Relaxed structures from a DFT study of W at the Σ7 (321)[-111] symmetric tilt grain boundary in bcc Mo

They can include metastable forms and reference structures, such as a clean host or a free molecule. Learned potentials proposed many of the starting structures, and made any amorphous part.

A periodic cell (Mo149W), relaxed in r2SCAN with the first 20 atoms held:
150
Lattice="7.2764 6.8065 0 -6.3669 6.8065 0 0 0 25.7458" pbc="T T T"
Mo -0.894 1.156 0.536
Mo -4.533 7.961 0.536
Mo -1.804 7.962 0.536
Mo 0.925 7.962 0.536
Mo 3.654 7.962 0.536
Mo -1.869 3.673 0.943
Mo 0.859 3.672 0.943
Mo 3.588 3.673 0.943
Mo -0.05 10.479 0.943
Mo 2.678 10.479 0.943
Mo 0.036 1.312 23.963
Mo -3.602 8.119 23.963
Mo -0.873 8.119 23.963
Mo 1.855 8.119 23.963
Mo 4.584 8.119 23.963
Mo -2.767 5.698 24.999
Mo -0.039 5.698 24.999
Mo 2.69 5.698 24.999
Mo 5.419 5.698 24.999
Mo 1.78 12.504 24.999
Mo -5.474 5.999 2.043
Mo -2.745 5.999 2.043
Mo -0.016 5.999 2.043
Mo 2.712 5.999 2.043
Mo 5.441 5.999 2.043
Mo -0.02 1.688 2.897
Mo -3.658 8.495 2.897
Mo -0.93 8.495 2.897
Mo 1.799 8.495 2.897
Mo 4.528 8.495 2.897
Mo -3.649 4.074 3.636
Mo -0.92 4.074 3.635
Mo 1.809 4.074 3.635
Mo -1.829 10.881 3.636
Mo 0.899 10.881 3.636
Mo -4.578 6.51 4.537
Mo -1.849 6.51 4.537
Mo 0.88 6.51 4.537
Mo 3.608 6.51 4.537
Mo 6.337 6.51 4.537
Mo -1.847 2.145 5.372
Mo 0.881 2.145 5.372
Mo -2.757 8.952 5.372
Mo -0.028 8.952 5.372
Mo 2.701 8.951 5.372
Mo -2.748 4.563 6.19
Mo -0.019 4.563 6.189
Mo 2.71 4.563 6.19
Mo -0.928 11.37 6.19
Mo 1.8 11.37 6.191
Mo -0.023 0.2 7.049
Mo -3.661 7.006 7.048
Mo -0.933 7.007 7.048
Mo 1.796 7.007 7.047
Mo 4.525 7.006 7.048
Mo -0.934 2.625 7.917
Mo 1.795 2.626 7.916
Mo -1.843 9.433 7.916
Mo 0.885 9.433 7.917
Mo 3.614 9.433 7.917
Mo -4.565 5.037 8.699
Mo -1.837 5.038 8.698
Mo 0.89 5.037 8.693
Mo 3.622 5.038 8.697
Mo -0.018 11.845 8.7
Mo -5.469 7.504 9.562
Mo -2.74 7.504 9.562
Mo -0.012 7.505 9.56
Mo 2.717 7.505 9.559
Mo 5.445 7.504 9.562
Mo -2.736 3.077 10.528
Mo -0.008 3.076 10.526
Mo 2.723 3.074 10.524
Mo -0.916 9.883 10.528
Mo 1.811 9.884 10.528
Mo -3.684 5.487 11.093
Mo -0.957 5.486 11.091
Mo 1.766 5.483 11.078
Mo 4.498 5.486 11.094
Mo 0.864 12.294 11.092
Mo -0.885 1.11 12.12
Mo -4.522 7.918 12.121
Mo -1.795 7.917 12.118
Mo 0.935 7.915 12.12
Mo 3.657 7.913 12.118
Mo -2.751 5.671 13.411
Mo -0.022 5.67 13.41
W 2.712 5.669 13.412
Mo 5.438 5.669 13.412
Mo 1.796 12.475 13.411
Mo -1.77 3.147 13.8
Mo 0.961 3.153 13.799
Mo -2.682 9.957 13.811
Mo 0.05 9.953 13.806
Mo 2.779 9.958 13.804
Mo -4.533 7.628 14.916
Mo -1.804 7.627 14.916
Mo 0.926 7.627 14.915
Mo 3.656 7.631 14.921
Mo 6.385 7.63 14.915
Mo -3.623 5.127 15.768
Mo -0.895 5.126 15.769
Mo 1.832 5.127 15.778
Mo 4.563 5.127 15.769
Mo 0.926 11.933 15.769
Mo 0.006 2.742 16.509
Mo 2.735 2.74 16.51
Mo -0.903 9.547 16.508
Mo 1.825 9.548 16.509
Mo 4.555 9.549 16.509
Mo -5.433 7.11 17.41
Mo -2.704 7.109 17.41
Mo 0.025 7.11 17.412
Mo 2.754 7.111 17.414
Mo 5.483 7.11 17.412
Mo -1.798 4.667 18.247
Mo 0.93 4.667 18.249
Mo 3.661 4.667 18.248
Mo 0.021 11.473 18.246
Mo 2.75 11.473 18.246
Mo -0.897 2.246 19.064
Mo 1.831 2.246 19.065
Mo -1.807 9.053 19.064
Mo 0.922 9.053 19.064
Mo 3.651 9.054 19.065
Mo -3.623 6.609 19.923
Mo -0.894 6.61 19.923
Mo 1.835 6.609 19.924
Mo 4.564 6.609 19.923
Mo 0.925 13.415 19.923
Mo -2.712 4.179 20.792
Mo 0.016 4.179 20.793
Mo 2.745 4.179 20.792
Mo -0.893 10.985 20.792
Mo 1.836 10.986 20.792
Mo 0.917 1.768 21.573
Mo -2.721 8.575 21.573
Mo 0.008 8.575 21.573
Mo 2.736 8.575 21.573
Mo 5.465 8.575 21.574
Mo -4.545 6.104 22.436
Mo -1.817 6.104 22.436
Mo 0.912 6.104 22.436
Mo 3.64 6.104 22.437
Mo 6.369 6.104 22.436
Mo -0.916 3.727 23.406
Mo 1.812 3.727 23.407
Mo -1.826 10.533 23.407
Mo 0.903 10.533 23.406
Mo 3.632 10.533 23.407

A periodic cell (Mo149W), relaxed in r2SCAN with the first 20 atoms held:
150
Lattice="7.2764 6.8065 0 -6.3669 6.8065 0 0 0 25.7458" pbc="T T T"
Mo -0.894 1.156 0.536
Mo -4.533 7.961 0.536
Mo -1.804 7.962 0.536
Mo 0.925 7.962 0.536
Mo 3.654 7.962 0.536
Mo -1.869 3.673 0.943
Mo 0.859 3.672 0.943
Mo 3.588 3.673 0.943
Mo -0.05 10.479 0.943
Mo 2.678 10.479 0.943
Mo 0.036 1.312 23.963
Mo -3.602 8.119 23.963
Mo -0.873 8.119 23.963
Mo 1.855 8.119 23.963
Mo 4.584 8.119 23.963
Mo -2.767 5.698 24.999
Mo -0.039 5.698 24.999
Mo 2.69 5.698 24.999
Mo 5.419 5.698 24.999
Mo 1.78 12.504 24.999
Mo -5.473 6.002 2.044
Mo -2.744 6.002 2.044
Mo -0.015 6.002 2.043
Mo 2.713 6.002 2.044
Mo 5.442 6.001 2.044
Mo -0.019 1.692 2.897
Mo -3.657 8.498 2.897
Mo -0.929 8.498 2.897
Mo 1.8 8.498 2.897
Mo 4.528 8.498 2.897
Mo -3.647 4.079 3.636
Mo -0.918 4.079 3.636
Mo 1.81 4.078 3.636
Mo -1.828 10.885 3.636
Mo 0.901 10.885 3.636
Mo -4.576 6.515 4.538
Mo -1.847 6.515 4.537
Mo 0.881 6.516 4.537
Mo 3.61 6.515 4.537
Mo 6.339 6.515 4.537
Mo -1.845 2.152 5.373
Mo 0.884 2.152 5.373
Mo -2.755 8.958 5.373
Mo -0.026 8.958 5.373
Mo 2.702 8.958 5.373
Mo -2.745 4.571 6.191
Mo -0.016 4.571 6.191
Mo 2.712 4.571 6.191
Mo -0.926 11.377 6.191
Mo 1.803 11.378 6.191
Mo -0.019 0.208 7.049
Mo -3.658 7.015 7.049
Mo -0.93 7.015 7.049
Mo 1.799 7.015 7.049
Mo 4.528 7.015 7.049
Mo -0.93 2.636 7.918
Mo 1.798 2.636 7.919
Mo -1.841 9.443 7.919
Mo 0.888 9.443 7.919
Mo 3.617 9.443 7.918
Mo -4.561 5.047 8.698
Mo -1.833 5.047 8.697
Mo 0.896 5.047 8.697
Mo 3.625 5.047 8.697
Mo -0.013 11.854 8.699
Mo -5.464 7.518 9.562
Mo -2.737 7.518 9.562
Mo -0.009 7.517 9.562
Mo 2.721 7.517 9.561
Mo 5.449 7.516 9.562
Mo -2.731 3.088 10.531
Mo -0.001 3.086 10.532
Mo 2.728 3.089 10.536
Mo -0.911 9.895 10.534
Mo 1.818 9.894 10.532
Mo -3.681 5.501 11.088
Mo -0.953 5.499 11.088
Mo 1.773 5.502 11.084
Mo 4.504 5.501 11.087
Mo 0.868 12.309 11.089
Mo -0.879 1.114 12.123
Mo -4.511 7.926 12.128
Mo -1.787 7.922 12.124
Mo 0.941 7.921 12.122
Mo 3.67 7.924 12.122
Mo 5.432 5.649 13.405
Mo -2.75 5.652 13.406
Mo -0.021 5.658 13.406
Mo 2.706 5.658 13.403
Mo 1.799 12.464 13.408
Mo -1.777 3.14 13.815
Mo 0.956 3.14 13.811
W -2.685 9.943 13.823
Mo 0.044 9.945 13.815
Mo 2.778 9.944 13.814
Mo -4.535 7.615 14.917
Mo -1.807 7.612 14.917
Mo 0.923 7.614 14.916
Mo 3.652 7.615 14.916
Mo 6.378 7.614 14.914
Mo -3.623 5.117 15.768
Mo -0.895 5.116 15.768
Mo 1.834 5.117 15.766
Mo 4.561 5.114 15.765
Mo 0.924 11.924 15.767
Mo 0.003 2.731 16.509
Mo 2.732 2.731 16.508
Mo -0.906 9.538 16.508
Mo 1.823 9.537 16.509
Mo 4.552 9.537 16.509
Mo -5.435 7.1 17.409
Mo -2.705 7.1 17.412
Mo 0.024 7.099 17.41
Mo 2.752 7.1 17.409
Mo 5.481 7.1 17.409
Mo -1.799 4.659 18.246
Mo 0.93 4.659 18.246
Mo 3.658 4.659 18.246
Mo 0.02 11.466 18.245
Mo 2.749 11.465 18.245
Mo -0.899 2.239 19.064
Mo 1.83 2.239 19.064
Mo -1.808 9.046 19.063
Mo 0.92 9.046 19.062
Mo 3.649 9.045 19.063
Mo -3.624 6.603 19.922
Mo -0.895 6.603 19.922
Mo 1.834 6.603 19.922
Mo 4.562 6.603 19.922
Mo 0.924 13.409 19.922
Mo -2.713 4.174 20.791
Mo 0.016 4.174 20.791
Mo 2.744 4.174 20.792
Mo -0.894 10.981 20.791
Mo 1.835 10.98 20.791
Mo 0.916 1.764 21.573
Mo -2.722 8.571 21.573
Mo 0.007 8.571 21.573
Mo 2.736 8.571 21.573
Mo 5.464 8.571 21.573
Mo -4.546 6.101 22.436
Mo -1.817 6.101 22.436
Mo 0.911 6.101 22.436
Mo 3.64 6.101 22.436
Mo 6.368 6.101 22.436
Mo -0.916 3.725 23.407
Mo 1.812 3.725 23.406
Mo -1.826 10.532 23.406
Mo 0.903 10.532 23.406
Mo 3.632 10.532 23.406

A periodic cell (Mo149W), relaxed in r2SCAN with the first 20 atoms held:
150
Lattice="7.2764 6.8065 0 -6.3669 6.8065 0 0 0 25.7458" pbc="T T T"
Mo -0.894 1.156 0.536
Mo -4.533 7.961 0.536
Mo -1.804 7.962 0.536
Mo 0.925 7.962 0.536
Mo 3.654 7.962 0.536
Mo -1.869 3.673 0.943
Mo 0.859 3.672 0.943
Mo 3.588 3.673 0.943
Mo -0.05 10.479 0.943
Mo 2.678 10.479 0.943
Mo 0.036 1.312 23.963
Mo -3.602 8.119 23.963
Mo -0.873 8.119 23.963
Mo 1.855 8.119 23.963
Mo 4.584 8.119 23.963
Mo -2.767 5.698 24.999
Mo -0.039 5.698 24.999
Mo 2.69 5.698 24.999
Mo 5.419 5.698 24.999
Mo 1.78 12.504 24.999
Mo -5.472 6 2.044
Mo -2.743 6 2.044
Mo -0.015 6 2.044
Mo 2.714 6 2.044
Mo 5.443 6 2.043
Mo -0.019 1.689 2.897
Mo -3.657 8.495 2.897
Mo -0.928 8.495 2.897
Mo 1.801 8.495 2.897
Mo 4.529 8.495 2.897
Mo -3.646 4.075 3.636
Mo -0.917 4.075 3.636
Mo 1.811 4.075 3.636
Mo -1.827 10.882 3.636
Mo 0.901 10.882 3.636
Mo -4.575 6.511 4.538
Mo -1.846 6.511 4.538
Mo 0.882 6.511 4.538
Mo 3.611 6.511 4.538
Mo 6.339 6.511 4.538
Mo -1.844 2.146 5.373
Mo 0.884 2.146 5.373
Mo -2.754 8.953 5.372
Mo -0.025 8.953 5.373
Mo 2.703 8.953 5.373
Mo -2.744 4.565 6.191
Mo -0.016 4.565 6.191
Mo 2.713 4.566 6.19
Mo -0.926 11.372 6.191
Mo 1.803 11.372 6.192
Mo -0.019 0.202 7.05
Mo -3.657 7.007 7.048
Mo -0.928 7.007 7.049
Mo 1.801 7.008 7.049
Mo 4.529 7.008 7.049
Mo -0.931 2.628 7.918
Mo 1.799 2.628 7.917
Mo -1.84 9.435 7.917
Mo 0.889 9.435 7.918
Mo 3.617 9.435 7.918
Mo -4.561 5.04 8.7
Mo -1.832 5.038 8.699
Mo 0.897 5.039 8.7
Mo 3.624 5.038 8.7
Mo -0.013 11.848 8.7
Mo -5.465 7.507 9.563
Mo -2.735 7.505 9.56
Mo -0.007 7.506 9.561
Mo 2.722 7.508 9.563
Mo 5.449 7.507 9.564
Mo -2.733 3.08 10.529
Mo 0 3.081 10.529
W 2.73 3.076 10.523
Mo -0.911 9.886 10.528
Mo 1.818 9.886 10.528
Mo -3.682 5.489 11.093
Mo -0.953 5.492 11.092
Mo 1.774 5.497 11.095
Mo 4.502 5.485 11.095
Mo 0.866 12.297 11.092
Mo -0.883 1.111 12.12
Mo -4.522 7.915 12.12
Mo -1.793 7.922 12.12
Mo 0.938 7.922 12.122
Mo 3.667 7.92 12.122
Mo -2.753 5.668 13.412
Mo -0.024 5.67 13.411
Mo 2.705 5.668 13.414
Mo 5.434 5.669 13.412
Mo 1.795 12.472 13.412
Mo -1.774 3.147 13.806
Mo 0.954 3.147 13.807
Mo -2.684 9.953 13.799
Mo 0.046 9.952 13.808
Mo 2.775 9.953 13.807
Mo -4.536 7.626 14.917
Mo -1.808 7.626 14.916
Mo 0.921 7.625 14.917
Mo 3.65 7.625 14.917
Mo 6.379 7.625 14.916
Mo -3.625 5.124 15.768
Mo -0.897 5.124 15.768
Mo 1.832 5.124 15.769
Mo 4.561 5.124 15.769
Mo 0.923 11.931 15.769
Mo 0.003 2.739 16.507
Mo 2.732 2.739 16.508
Mo -0.907 9.546 16.508
Mo 1.822 9.546 16.509
Mo 4.551 9.545 16.509
Mo -5.435 7.107 17.41
Mo -2.706 7.107 17.41
Mo 0.022 7.107 17.41
Mo 2.751 7.107 17.41
Mo 5.48 7.107 17.41
Mo -1.799 4.665 18.246
Mo 0.929 4.665 18.246
Mo 3.658 4.665 18.246
Mo 0.019 11.471 18.246
Mo 2.748 11.471 18.246
Mo -0.899 2.245 19.064
Mo 1.829 2.245 19.063
Mo -1.809 9.051 19.063
Mo 0.92 9.051 19.063
Mo 3.648 9.051 19.064
Mo -3.624 6.608 19.923
Mo -0.896 6.608 19.923
Mo 1.833 6.608 19.923
Mo 4.562 6.608 19.923
Mo 0.923 13.414 19.923
Mo -2.714 4.178 20.791
Mo 0.015 4.178 20.791
Mo 2.744 4.178 20.791
Mo -0.894 10.984 20.791
Mo 1.834 10.984 20.791
Mo 0.916 1.767 21.573
Mo -2.722 8.574 21.573
Mo 0.006 8.574 21.573
Mo 2.735 8.574 21.573
Mo 5.464 8.574 21.573
Mo -4.546 6.103 22.436
Mo -1.818 6.103 22.436
Mo 0.911 6.103 22.436
Mo 3.64 6.103 22.436
Mo 6.368 6.103 22.436
Mo -0.917 3.726 23.406
Mo 1.812 3.726 23.406
Mo -1.826 10.533 23.406
Mo 0.902 10.533 23.406
Mo 3.631 10.533 23.406

A slab (Mo149W), relaxed in r2SCAN with the first 20 atoms held:
150
Lattice="7.2764 6.8065 0 -6.3669 6.8065 0 0 0 37.22" pbc="T T F"
Mo 0.014 1.483 17.141
Mo -3.624 8.29 17.141
Mo -0.895 8.29 17.141
Mo 1.833 8.29 17.141
Mo 4.562 8.29 17.141
Mo -2.746 5.765 18.059
Mo -0.018 5.765 18.059
Mo 2.711 5.765 18.059
Mo 5.44 5.765 18.059
Mo 1.801 12.571 18.059
Mo -0.871 1.008 19.441
Mo -4.51 7.814 19.441
Mo -1.781 7.814 19.441
Mo 0.948 7.814 19.441
Mo 3.676 7.814 19.441
Mo -1.858 3.556 19.504
Mo 0.871 3.555 19.504
Mo 3.599 3.556 19.504
Mo -0.039 10.362 19.504
Mo 2.69 10.362 19.504
Mo -2.734 5.775 6.503
Mo -0.005 5.775 6.503
Mo 2.724 5.775 6.503
Mo 5.452 5.775 6.503
Mo 1.814 12.581 6.503
Mo -1.852 3.375 7.245
Mo 0.877 3.375 7.245
Mo 3.605 3.375 7.245
Mo -0.033 10.182 7.245
Mo 2.696 10.182 7.245
Mo -4.536 7.758 7.955
Mo -1.808 7.758 7.955
Mo 0.921 7.758 7.955
Mo 3.65 7.758 7.955
Mo 6.378 7.758 7.955
Mo -3.6 5.329 8.82
Mo -0.871 5.329 8.82
Mo 1.857 5.329 8.82
Mo 4.586 5.329 8.82
Mo 0.948 12.135 8.82
Mo -2.687 2.898 9.653
Mo 0.042 2.898 9.653
Mo 2.77 2.898 9.653
Mo -0.868 9.704 9.653
Mo 1.861 9.704 9.653
Mo -5.423 7.271 10.501
Mo -2.695 7.271 10.501
Mo 0.034 7.271 10.501
Mo 2.763 7.271 10.501
Mo 5.491 7.271 10.501
Mo -1.807 4.832 11.369
Mo 0.922 4.832 11.369
Mo 3.651 4.832 11.369
Mo 0.012 11.638 11.369
Mo 2.741 11.638 11.369
Mo -0.898 2.402 12.2
Mo 1.831 2.402 12.2
Mo -1.808 9.209 12.2
Mo 0.921 9.209 12.2
Mo 3.65 9.209 12.2
Mo -3.63 6.78 13.039
Mo -0.901 6.78 13.039
Mo 1.827 6.78 13.039
Mo 4.556 6.78 13.039
Mo 0.918 13.586 13.039
Mo -2.714 4.348 13.891
Mo 0.015 4.348 13.891
Mo 2.744 4.348 13.891
Mo -0.895 11.154 13.891
Mo 1.834 11.154 13.891
Mo 0.92 1.928 14.705
Mo -2.718 8.734 14.705
Mo 0.011 8.734 14.705
Mo 2.739 8.734 14.705
Mo 5.468 8.734 14.705
Mo -4.545 6.285 15.542
Mo -1.817 6.285 15.542
Mo 0.912 6.285 15.542
Mo 3.64 6.285 15.542
Mo 6.369 6.285 15.542
Mo -0.895 3.864 16.473
Mo 1.834 3.864 16.473
Mo -1.804 10.671 16.473
Mo 0.924 10.671 16.473
Mo 3.653 10.671 16.473
Mo -2.748 5.81 20.866
Mo -0.02 5.81 20.867
Mo 2.709 5.81 20.867
Mo 5.437 5.81 20.867
Mo 1.799 12.617 20.867
Mo 0.006 1.531 21.752
Mo -3.632 8.338 21.752
Mo -0.903 8.338 21.752
Mo 1.825 8.338 21.752
Mo 4.554 8.338 21.752
Mo -3.627 3.907 22.439
Mo -0.899 3.907 22.44
Mo 1.83 3.906 22.44
Mo -1.808 10.713 22.44
Mo 0.92 10.713 22.44
Mo -4.561 6.332 23.364
Mo -1.832 6.333 23.367
Mo 0.897 6.332 23.367
Mo 3.625 6.332 23.367
Mo 6.354 6.333 23.366
Mo -1.829 1.971 24.191
Mo 0.9 1.972 24.191
Mo -2.739 8.778 24.189
Mo -0.009 8.778 24.19
Mo 2.719 8.778 24.191
Mo -2.732 4.385 25.005
Mo -0.003 4.386 25.006
Mo 2.725 4.386 25.006
Mo -0.913 11.193 25.005
Mo 1.816 11.193 25.006
Mo -0.007 0.011 25.86
Mo -3.644 6.818 25.86
Mo -0.915 6.818 25.86
Mo 1.814 6.818 25.86
Mo 4.541 6.818 25.86
Mo -0.894 2.454 26.723
Mo 1.835 2.454 26.724
Mo -1.803 9.262 26.719
Mo 0.926 9.262 26.722
Mo 3.654 9.261 26.723
Mo -4.522 4.88 27.57
Mo -1.794 4.877 27.566
Mo 0.935 4.878 27.569
Mo 3.664 4.88 27.57
Mo 0.025 11.686 27.568
Mo -5.442 7.314 28.401
W -2.712 7.315 28.397
Mo 0.019 7.315 28.402
Mo 2.748 7.315 28.404
Mo 5.476 7.315 28.404
Mo -2.732 2.934 29.271
Mo -0.006 2.933 29.274
Mo 2.726 2.932 29.272
Mo -0.915 9.737 29.272
Mo 1.814 9.741 29.271
Mo -3.691 5.36 29.98
Mo -0.965 5.365 29.974
Mo 1.76 5.361 29.976
Mo 4.493 5.36 29.976
Mo 0.852 12.166 29.976
Mo -4.565 7.756 30.717
Mo -1.831 7.763 30.738
Mo 0.883 7.759 30.722
Mo 3.612 7.757 30.72
Mo 6.341 7.757 30.722

A slab (Mo149W), relaxed in r2SCAN with the first 20 atoms held:
150
Lattice="7.2764 6.8065 0 -6.3669 6.8065 0 0 0 37.22" pbc="T T F"
Mo 0.014 1.483 17.141
Mo -3.624 8.29 17.141
Mo -0.895 8.29 17.141
Mo 1.833 8.29 17.141
Mo 4.562 8.29 17.141
Mo -2.746 5.765 18.059
Mo -0.018 5.765 18.059
Mo 2.711 5.765 18.059
Mo 5.44 5.765 18.059
Mo 1.801 12.571 18.059
Mo -0.871 1.008 19.441
Mo -4.51 7.814 19.441
Mo -1.781 7.814 19.441
Mo 0.948 7.814 19.441
Mo 3.676 7.814 19.441
Mo -1.858 3.556 19.504
Mo 0.871 3.555 19.504
Mo 3.599 3.556 19.504
Mo -0.039 10.362 19.504
Mo 2.69 10.362 19.504
Mo -2.733 5.776 6.504
Mo -0.005 5.776 6.504
Mo 2.724 5.776 6.504
Mo 5.453 5.776 6.504
Mo 1.814 12.583 6.504
Mo -1.851 3.377 7.245
Mo 0.877 3.377 7.245
Mo 3.606 3.377 7.245
Mo -0.032 10.183 7.245
Mo 2.696 10.183 7.245
Mo -4.536 7.759 7.955
Mo -1.807 7.759 7.955
Mo 0.922 7.759 7.955
Mo 3.65 7.759 7.955
Mo 6.379 7.759 7.955
Mo -3.599 5.33 8.82
Mo -0.871 5.33 8.82
Mo 1.858 5.33 8.82
Mo 4.587 5.33 8.82
Mo 0.948 12.136 8.82
Mo -2.686 2.899 9.653
Mo 0.042 2.899 9.653
Mo 2.771 2.899 9.653
Mo -0.867 9.705 9.653
Mo 1.861 9.705 9.653
Mo -5.423 7.272 10.501
Mo -2.694 7.272 10.501
Mo 0.035 7.272 10.501
Mo 2.763 7.272 10.501
Mo 5.492 7.272 10.501
Mo -1.806 4.833 11.369
Mo 0.923 4.833 11.369
Mo 3.651 4.833 11.369
Mo 0.013 11.639 11.369
Mo 2.742 11.639 11.369
Mo -0.898 2.403 12.2
Mo 1.831 2.403 12.2
Mo -1.807 9.21 12.2
Mo 0.921 9.21 12.2
Mo 3.65 9.21 12.2
Mo -3.63 6.781 13.039
Mo -0.901 6.781 13.039
Mo 1.828 6.781 13.039
Mo 4.556 6.781 13.039
Mo 0.918 13.587 13.039
Mo -2.713 4.348 13.891
Mo 0.015 4.348 13.891
Mo 2.744 4.348 13.891
Mo -0.894 11.155 13.891
Mo 1.834 11.155 13.891
Mo 0.92 1.928 14.705
Mo -2.718 8.735 14.705
Mo 0.011 8.735 14.705
Mo 2.74 8.735 14.705
Mo 5.468 8.735 14.705
Mo -4.545 6.285 15.542
Mo -1.817 6.285 15.542
Mo 0.912 6.285 15.542
Mo 3.641 6.285 15.543
Mo 6.369 6.285 15.542
Mo -0.895 3.864 16.473
Mo 1.834 3.864 16.473
Mo -1.804 10.671 16.473
Mo 0.925 10.671 16.473
Mo 3.653 10.671 16.473
Mo -2.746 5.81 20.866
Mo -0.018 5.81 20.866
Mo 2.711 5.81 20.866
Mo 5.44 5.81 20.866
Mo 1.802 12.616 20.866
Mo 0.009 1.53 21.752
Mo -3.629 8.336 21.752
Mo -0.9 8.336 21.752
Mo 1.829 8.336 21.752
Mo 4.557 8.337 21.752
Mo -3.624 3.906 22.439
Mo -0.895 3.906 22.439
Mo 1.834 3.906 22.439
Mo -1.804 10.712 22.439
Mo 0.924 10.712 22.439
Mo -4.557 6.331 23.366
Mo -1.828 6.331 23.366
Mo 0.901 6.331 23.367
Mo 3.629 6.331 23.366
Mo 6.358 6.331 23.366
Mo -1.824 1.97 24.19
Mo 0.904 1.97 24.19
Mo -2.734 8.776 24.189
Mo -0.005 8.776 24.19
Mo 2.723 8.777 24.19
Mo -2.727 4.385 25.006
Mo 0.001 4.386 25.005
Mo 2.73 4.386 25.003
Mo -0.908 11.191 25.006
Mo 1.82 11.191 25.006
Mo -0.001 0.01 25.86
Mo -3.639 6.815 25.858
Mo -0.909 6.816 25.86
Mo 1.818 6.817 25.86
Mo 4.547 6.818 25.86
Mo -0.888 2.453 26.723
Mo 1.839 2.452 26.72
Mo -1.798 9.259 26.72
Mo 0.931 9.259 26.721
Mo 3.66 9.259 26.722
Mo -4.516 4.878 27.569
Mo -1.787 4.877 27.57
Mo 0.941 4.878 27.569
Mo 3.668 4.879 27.565
Mo 0.032 11.686 27.568
Mo -5.433 7.314 28.405
Mo -2.706 7.313 28.401
Mo 0.024 7.313 28.405
Mo 2.753 7.314 28.404
Mo 5.483 7.315 28.404
Mo -2.727 2.933 29.271
Mo 0.007 2.934 29.274
W 2.735 2.935 29.264
Mo -0.906 9.742 29.268
Mo 1.823 9.74 29.269
Mo -3.686 5.359 29.975
Mo -0.958 5.359 29.976
Mo 1.769 5.358 29.978
Mo 4.494 5.351 29.977
Mo 0.86 12.165 29.975
Mo -4.57 7.755 30.73
Mo -1.853 7.769 30.718
Mo 0.885 7.763 30.72
Mo 3.616 7.755 30.718
Mo 6.346 7.753 30.72
